Relaxed structures from a DFT study of a free-standing (001) film of 6 cation layers cut from antipolar orthorhombic (Pbca) Hf0.5Zr0.5O2; indexed on a 10.0 × 5.2 × 5.1 Å cell, Hf and Zr in alternate planes, at -1.5% biaxial strain, bare

They can include metastable forms, forms that only their symmetry keeps from distorting, and reference structures, such as a clean host or a free molecule. Many lattices were held, and may come from another functional. Learned potentials proposed many of the starting structures, and made any amorphous part.

A bulk crystal (Hf0.5Zr0.5O2), relaxed in r2SCAN+rVV10 with the lattice of the film's plane held:
{"group": "Pca2_1", "cell": {"a": 5.12, "b": 5.159, "c": 9.874}, "sites": [["Hf", "4a", 0.2448, 0.7851, 0.6138], ["O", "4a", 0.0004, 0.9882, 0.9768], ["O", "4a", 0.0047, 0.4876, 0.5257], ["O", "4a", 0.1276, 0.1265, 0.208], ["O", "4a", 0.1361, 0.6294, 0.2917], ["Zr", "4a", 0.2438, 0.2842, 0.884]]}

A film (12 Hf, 48 O and 12 Zr atoms), relaxed in r2SCAN+rVV10:
72
Lattice="5.1594 0 0 0 9.8735 0 0 0 30.5" pbc="T T F"
O 1.516 1.996 6.985
O 4.12 2.947 6.999
Zr 2.447 3.447 7.909
Hf 5.03 1.494 7.991
O 3.739 0.015 8.764
O 1.179 4.956 8.787
O 3.667 5.129 8.889
O 1.079 9.735 8.868
O 1.004 2.417 9.459
O 3.584 2.519 9.453
Zr 4.967 4.076 10.046
Hf 2.392 0.894 10.058
Zr 4.955 8.77 10.122
Hf 2.373 6.025 10.161
O 3.116 7.841 10.647
O 0.549 6.962 10.695
O 3.938 0.251 11.386
O 1.351 4.703 11.419
O 1.209 9.624 11.43
O 3.784 5.205 11.462
O 1.968 2.015 12.051
O 4.552 2.91 12.107
Hf 0.189 1.177 12.715
Zr 2.763 3.722 12.73
Hf 0.177 6.06 12.678
Zr 2.753 8.728 12.666
O 1.94 6.99 13.299
O 4.534 7.817 13.259
O 3.814 0.255 13.942
O 1.238 4.71 13.972
O 3.942 5.19 14.002
O 1.357 9.645 13.974
O 0.648 2.059 14.629
O 3.208 2.876 14.684
Hf 2.408 6.045 15.219
Zr 4.993 8.741 15.213
Hf 2.408 1.108 15.281
Zr 4.993 3.805 15.287
O 3.208 7.813 15.816
O 0.648 6.996 15.871
O 3.942 0.254 16.498
O 1.357 4.708 16.526
O 1.238 9.646 16.528
O 3.814 5.192 16.558
O 1.94 2.053 17.201
O 4.534 2.88 17.241
Hf 0.178 1.123 17.822
Zr 2.753 3.792 17.834
Hf 0.189 6.113 17.785
Zr 2.763 8.658 17.77
O 1.968 6.952 18.449
O 4.553 7.847 18.393
O 3.784 0.268 19.038
O 1.21 4.687 19.07
O 3.939 5.187 19.114
O 1.351 9.639 19.082
O 0.549 2.024 19.806
O 3.116 2.904 19.853
Hf 2.373 1.087 20.339
Zr 4.956 3.833 20.378
Hf 2.392 5.83 20.442
Zr 4.968 9.013 20.454
O 1.004 7.353 21.041
O 3.584 7.455 21.047
O 3.668 0.192 21.611
O 1.079 4.797 21.632
O 1.18 0.018 21.713
O 3.739 4.951 21.736
Hf 5.031 6.43 22.509
Zr 2.447 8.383 22.591
O 1.517 6.931 23.515
O 4.121 7.884 23.501

A film (12 Hf, 48 O and 12 Zr atoms), relaxed in r2SCAN+rVV10:
72
Lattice="5.1594 0 0 0 9.8735 0 0 0 30.6" pbc="T T F"
O 3.272 2.052 7.012
O 0.671 2.883 7.02
Zr 2.281 3.449 7.967
Hf 4.857 1.488 8.054
O 3.56 5.023 8.915
O 1.068 5.054 8.915
O 0.984 9.825 8.887
O 3.641 9.793 8.891
O 1.103 2.438 9.484
O 3.684 2.492 9.494
Hf 2.366 0.901 10.127
Zr 4.95 4.064 10.119
Hf 2.342 6.016 10.235
Zr 4.924 8.776 10.194
O 0.556 6.99 10.807
O 3.122 7.814 10.752
O 3.931 0.251 11.466
O 1.346 4.702 11.501
O 3.786 5.199 11.512
O 1.209 9.631 11.476
O 1.957 2.021 12.119
O 4.543 2.905 12.179
Zr 2.746 8.723 12.736
Hf 0.181 1.174 12.789
Zr 2.756 3.724 12.806
Hf 0.17 6.065 12.751
O 4.521 7.815 13.346
O 1.928 6.991 13.386
O 3.804 0.255 14.016
O 1.228 4.708 14.047
O 1.347 9.645 14.037
O 3.93 5.189 14.069
O 0.64 2.058 14.701
O 3.2 2.875 14.757
Hf 2.398 6.045 15.295
Zr 4.984 8.74 15.287
Hf 2.4 1.107 15.352
Zr 4.985 3.804 15.36
O 0.64 6.995 15.949
O 3.201 7.811 15.894
O 3.934 0.253 16.57
O 1.349 4.706 16.6
O 3.807 5.19 16.63
O 1.231 9.645 16.598
O 1.932 2.052 17.272
O 4.526 2.878 17.313
Zr 2.755 8.657 17.843
Hf 0.17 1.122 17.893
Zr 2.746 3.79 17.907
Hf 0.181 6.112 17.859
O 1.96 6.95 18.523
O 4.544 7.846 18.468
O 3.776 0.268 19.11
O 1.201 4.686 19.144
O 3.93 5.186 19.187
O 1.342 9.638 19.152
O 0.542 2.024 19.876
O 3.108 2.903 19.925
Hf 2.365 1.086 20.41
Zr 4.947 3.831 20.451
Hf 2.384 5.829 20.515
Zr 4.959 9.011 20.526
O 0.995 7.352 21.114
O 3.575 7.454 21.12
O 3.659 0.192 21.682
O 1.071 4.796 21.706
O 1.172 0.016 21.784
O 3.731 4.95 21.809
Hf 5.022 6.429 22.582
Zr 2.439 8.382 22.663
O 1.509 6.931 23.588
O 4.114 7.884 23.572

A film (12 Hf, 48 O and 12 Zr atoms), relaxed in r2SCAN+rVV10:
72
Lattice="5.1594 0 0 0 9.8735 0 0 0 30.6" pbc="T T F"
O 3.289 2.055 6.987
O 0.688 2.886 6.995
Zr 2.299 3.452 7.942
Hf 4.874 1.492 8.03
O 3.576 5.027 8.89
O 1.084 5.057 8.89
O 1 9.829 8.863
O 3.657 9.797 8.867
O 1.12 2.442 9.459
O 3.701 2.496 9.469
Hf 2.381 0.905 10.102
Zr 4.967 4.068 10.094
Hf 2.357 6.02 10.21
Zr 4.939 8.78 10.17
O 3.137 7.817 10.727
O 0.571 6.994 10.782
O 3.946 0.254 11.443
O 1.361 4.706 11.477
O 3.801 5.202 11.487
O 1.224 9.634 11.452
O 1.971 2.024 12.093
O 4.558 2.908 12.153
Hf 0.185 6.069 12.728
Zr 2.76 8.725 12.713
Hf 0.195 1.177 12.764
Zr 2.771 3.727 12.78
O 4.535 7.818 13.323
O 1.943 6.994 13.363
O 3.818 0.257 13.995
O 1.242 4.712 14.026
O 3.943 5.193 14.044
O 1.36 9.647 14.014
O 0.653 2.062 14.674
O 3.214 2.877 14.728
Hf 2.411 1.11 15.328
Zr 4.996 3.807 15.335
Hf 2.411 6.047 15.273
Zr 4.996 8.744 15.265
O 0.653 6.998 15.926
O 3.214 7.814 15.872
O 3.943 0.255 16.556
O 1.36 4.71 16.586
O 3.818 5.193 16.605
O 1.242 9.649 16.574
O 1.942 2.056 17.238
O 4.535 2.881 17.277
Hf 0.195 6.113 17.836
Zr 2.771 8.663 17.819
Hf 0.184 1.131 17.873
Zr 2.76 3.788 17.887
O 4.558 7.844 18.447
O 1.971 6.96 18.507
O 3.801 0.264 19.113
O 1.223 4.696 19.148
O 1.36 9.641 19.123
O 3.945 5.189 19.157
O 0.57 2.056 19.818
O 3.136 2.879 19.872
Hf 2.357 1.081 20.39
Zr 4.939 3.841 20.43
Hf 2.381 5.84 20.498
Zr 4.966 9.003 20.505
O 1.119 7.377 21.141
O 3.7 7.431 21.131
O 1.084 0.118 21.71
O 3.576 0.089 21.71
O 1 4.89 21.738
O 3.657 4.859 21.733
Hf 4.874 6.427 22.57
Zr 2.298 8.388 22.658
O 3.289 6.991 23.613
O 0.688 7.821 23.605
